Relaxed structures from a DFT study of CH3CO adsorbed on Ru(0001)

They can include metastable forms and reference structures, such as a clean host or a free molecule. Learned potentials proposed many of the starting structures, and made any amorphous part.

A slab (C2H3ORu64), relaxed in rev-vdW-DF2 with the first 32 atoms held:
70
Lattice="10.8425 0 0 -5.4212 9.3898 0 0 0 22.5" pbc="T T F"
Ru 0 1.565 6
Ru 2.711 1.565 6
Ru 5.421 1.565 6
Ru 8.132 1.565 6
Ru -1.355 3.912 6
Ru 1.355 3.912 6
Ru 4.066 3.912 6
Ru 6.777 3.912 6
Ru -2.711 6.26 6
Ru 0 6.26 6
Ru 2.711 6.26 6
Ru 5.421 6.26 6
Ru -4.066 8.607 6
Ru -1.355 8.607 6
Ru 1.355 8.607 6
Ru 4.066 8.607 6
Ru 1.355 0.783 8.138
Ru 4.066 0.783 8.138
Ru 6.777 0.783 8.138
Ru 9.487 0.783 8.138
Ru 0 3.13 8.138
Ru 2.711 3.13 8.138
Ru 5.421 3.13 8.138
Ru 8.132 3.13 8.138
Ru -1.355 5.477 8.138
Ru 1.355 5.477 8.138
Ru 4.066 5.477 8.138
Ru 6.777 5.477 8.138
Ru -2.711 7.825 8.138
Ru 0 7.825 8.138
Ru 2.711 7.825 8.138
Ru 5.421 7.825 8.138
Ru -2.703 6.249 10.241
Ru 0.005 1.571 10.273
Ru 2.711 1.564 10.267
Ru 5.431 1.565 10.276
Ru 8.139 1.557 10.274
Ru -1.348 3.906 10.273
Ru 1.362 3.909 10.267
Ru 4.067 3.907 10.27
Ru 6.78 3.907 10.269
Ru 0.001 6.259 10.266
Ru 2.715 6.257 10.268
Ru 5.432 6.259 10.273
Ru -4.048 8.597 10.268
Ru -1.35 8.599 10.252
Ru 1.362 8.604 10.272
Ru 4.073 8.604 10.272
Ru 4.102 0.797 12.319
Ru 6.785 0.778 12.336
Ru 9.469 0.788 12.327
Ru 5.422 3.132 12.329
Ru 8.135 3.127 12.331
Ru -0.008 3.156 12.331
Ru 2.72 3.151 12.331
Ru -1.352 5.483 12.326
Ru 1.354 5.479 12.334
Ru 4.062 5.474 12.332
Ru 6.774 5.466 12.326
Ru 0.006 7.822 12.333
Ru 2.706 7.823 12.332
Ru 5.398 7.797 12.326
Ru 1.357 0.785 12.362
Ru -2.72 7.837 12.44
C -3.171 8.512 14.277
O 1.619 0.221 14.392
H -2.24 6.887 15.364
C -2.81 7.802 15.554
H -3.739 7.555 16.094
H -2.223 8.487 16.189

A slab (C2H3ORu64), relaxed in rev-vdW-DF2 with the first 32 atoms held:
70
Lattice="10.8425 0 0 -5.4212 9.3898 0 0 0 22.5" pbc="T T F"
Ru 0 1.565 6
Ru 2.711 1.565 6
Ru 5.421 1.565 6
Ru 8.132 1.565 6
Ru -1.355 3.912 6
Ru 1.355 3.912 6
Ru 4.066 3.912 6
Ru 6.777 3.912 6
Ru -2.711 6.26 6
Ru 0 6.26 6
Ru 2.711 6.26 6
Ru 5.421 6.26 6
Ru -4.066 8.607 6
Ru -1.355 8.607 6
Ru 1.355 8.607 6
Ru 4.066 8.607 6
Ru 1.355 0.783 8.138
Ru 4.066 0.783 8.138
Ru 6.777 0.783 8.138
Ru 9.487 0.783 8.138
Ru 0 3.13 8.138
Ru 2.711 3.13 8.138
Ru 5.421 3.13 8.138
Ru 8.132 3.13 8.138
Ru -1.355 5.477 8.138
Ru 1.355 5.477 8.138
Ru 4.066 5.477 8.138
Ru 6.777 5.477 8.138
Ru -2.711 7.825 8.138
Ru 0 7.825 8.138
Ru 2.711 7.825 8.138
Ru 5.421 7.825 8.138
Ru 1.366 3.911 10.246
Ru 0.006 1.561 10.259
Ru 2.715 1.562 10.266
Ru 5.428 1.564 10.266
Ru 8.137 1.567 10.288
Ru -1.345 3.902 10.257
Ru 4.074 3.908 10.272
Ru 6.781 3.903 10.261
Ru -2.695 6.259 10.277
Ru 0.006 6.26 10.273
Ru 2.72 6.259 10.271
Ru 5.425 6.254 10.276
Ru -4.06 8.599 10.268
Ru -1.349 8.604 10.266
Ru 1.356 8.604 10.275
Ru 4.07 8.599 10.272
Ru 9.48 0.737 12.326
Ru 1.366 0.776 12.326
Ru 4.063 0.784 12.333
Ru 6.767 0.777 12.334
Ru 2.703 3.121 12.329
Ru 5.41 3.123 12.331
Ru 1.379 5.486 12.326
Ru 4.057 5.468 12.333
Ru 6.741 5.496 12.315
Ru -2.717 7.844 12.331
Ru -0.004 7.825 12.33
Ru 2.703 7.819 12.333
Ru 5.425 7.821 12.328
Ru 0.022 3.111 12.397
Ru 8.144 3.119 12.4
Ru -1.363 5.478 12.362
C -1.108 3.309 14.061
O -1.859 4.399 14.136
H -0.603 1.521 15.166
C -1.02 2.521 15.338
H 8.829 2.443 15.81
H -0.353 3.063 16.03

A slab (C2H3ORu64), relaxed in rev-vdW-DF2 with the first 32 atoms held:
70
Lattice="10.8425 0 0 -5.4212 9.3898 0 0 0 22.5" pbc="T T F"
Ru 0 1.565 6
Ru 2.711 1.565 6
Ru 5.421 1.565 6
Ru 8.132 1.565 6
Ru -1.355 3.912 6
Ru 1.355 3.912 6
Ru 4.066 3.912 6
Ru 6.777 3.912 6
Ru -2.711 6.26 6
Ru 0 6.26 6
Ru 2.711 6.26 6
Ru 5.421 6.26 6
Ru -4.066 8.607 6
Ru -1.355 8.607 6
Ru 1.355 8.607 6
Ru 4.066 8.607 6
Ru 1.355 0.783 8.138
Ru 4.066 0.783 8.138
Ru 6.777 0.783 8.138
Ru 9.487 0.783 8.138
Ru 0 3.13 8.138
Ru 2.711 3.13 8.138
Ru 5.421 3.13 8.138
Ru 8.132 3.13 8.138
Ru -1.355 5.477 8.138
Ru 1.355 5.477 8.138
Ru 4.066 5.477 8.138
Ru 6.777 5.477 8.138
Ru -2.711 7.825 8.138
Ru 0 7.825 8.138
Ru 2.711 7.825 8.138
Ru 5.421 7.825 8.138
Ru 0.006 1.566 10.244
Ru 2.716 1.562 10.259
Ru 5.436 1.559 10.273
Ru 8.132 1.561 10.272
Ru -1.347 3.908 10.271
Ru 1.362 3.907 10.264
Ru 4.076 3.909 10.268
Ru 6.786 3.907 10.274
Ru -2.7 6.259 10.262
Ru 0.004 6.254 10.268
Ru 2.718 6.255 10.267
Ru 5.422 6.262 10.276
Ru -4.056 8.61 10.258
Ru -1.357 8.601 10.287
Ru 1.367 8.6 10.273
Ru 4.07 8.601 10.27
Ru 4.11 0.796 12.326
Ru 6.787 0.77 12.335
Ru 9.475 0.792 12.325
Ru 0.012 3.121 12.33
Ru 2.714 3.138 12.326
Ru 5.427 3.128 12.327
Ru 8.148 3.121 12.331
Ru 6.779 5.426 12.315
Ru -1.341 5.467 12.33
Ru 1.357 5.473 12.333
Ru 4.056 5.459 12.33
Ru 0.012 7.813 12.331
Ru 2.717 7.817 12.33
Ru 1.363 0.808 12.397
Ru -2.699 7.835 12.407
Ru 5.423 7.809 12.363
O -4.224 7.914 14.125
C -3.655 9.113 14.055
H 3.061 1.045 15.171
C 2.398 0.187 15.338
H -2.467 8.752 15.812
H 1.592 0.498 16.025

A slab (C2H3ORu64), relaxed in rev-vdW-DF2 with the first 32 atoms held:
70
Lattice="10.8425 0 0 -5.4212 9.3898 0 0 0 22.5" pbc="T T F"
Ru 0 1.565 6
Ru 2.711 1.565 6
Ru 5.421 1.565 6
Ru 8.132 1.565 6
Ru -1.355 3.912 6
Ru 1.355 3.912 6
Ru 4.066 3.912 6
Ru 6.777 3.912 6
Ru -2.711 6.26 6
Ru 0 6.26 6
Ru 2.711 6.26 6
Ru 5.421 6.26 6
Ru -4.066 8.607 6
Ru -1.355 8.607 6
Ru 1.355 8.607 6
Ru 4.066 8.607 6
Ru 1.355 0.783 8.138
Ru 4.066 0.783 8.138
Ru 6.777 0.783 8.138
Ru 9.487 0.783 8.138
Ru 0 3.13 8.138
Ru 2.711 3.13 8.138
Ru 5.421 3.13 8.138
Ru 8.132 3.13 8.138
Ru -1.355 5.477 8.138
Ru 1.355 5.477 8.138
Ru 4.066 5.477 8.138
Ru 6.777 5.477 8.138
Ru -2.711 7.825 8.138
Ru 0 7.825 8.138
Ru 2.711 7.825 8.138
Ru 5.421 7.825 8.138
Ru 2.731 1.571 10.231
Ru 0.01 1.56 10.268
Ru 5.433 1.556 10.273
Ru 8.139 1.564 10.286
Ru -1.346 3.904 10.276
Ru 1.363 3.901 10.27
Ru 4.073 3.914 10.268
Ru 6.787 3.91 10.274
Ru 5.426 6.247 10.277
Ru -2.707 6.256 10.27
Ru 0.002 6.256 10.265
Ru 2.719 6.254 10.269
Ru -4.054 8.603 10.259
Ru -1.354 8.606 10.268
Ru 1.365 8.604 10.27
Ru 4.074 8.599 10.257
Ru 4.055 0.781 12.327
Ru 6.76 0.782 12.333
Ru 2.722 3.134 12.323
Ru 5.421 3.123 12.331
Ru 8.125 3.144 12.335
Ru -0.003 3.175 12.339
Ru -1.357 5.478 12.334
Ru 1.346 5.467 12.326
Ru 4.053 5.456 12.33
Ru 6.781 5.47 12.33
Ru -2.689 7.816 12.33
Ru -0.012 7.824 12.329
Ru 2.675 7.793 12.321
Ru 1.368 0.763 12.382
Ru 9.463 0.754 12.397
Ru 5.403 7.834 12.359
C 0.244 0.66 14.054
O 4.893 8.978 14.144
H 0.697 2.504 15.093
C 0.305 1.499 15.3
H -0.687 1.565 15.773
H 0.994 1.004 16.007
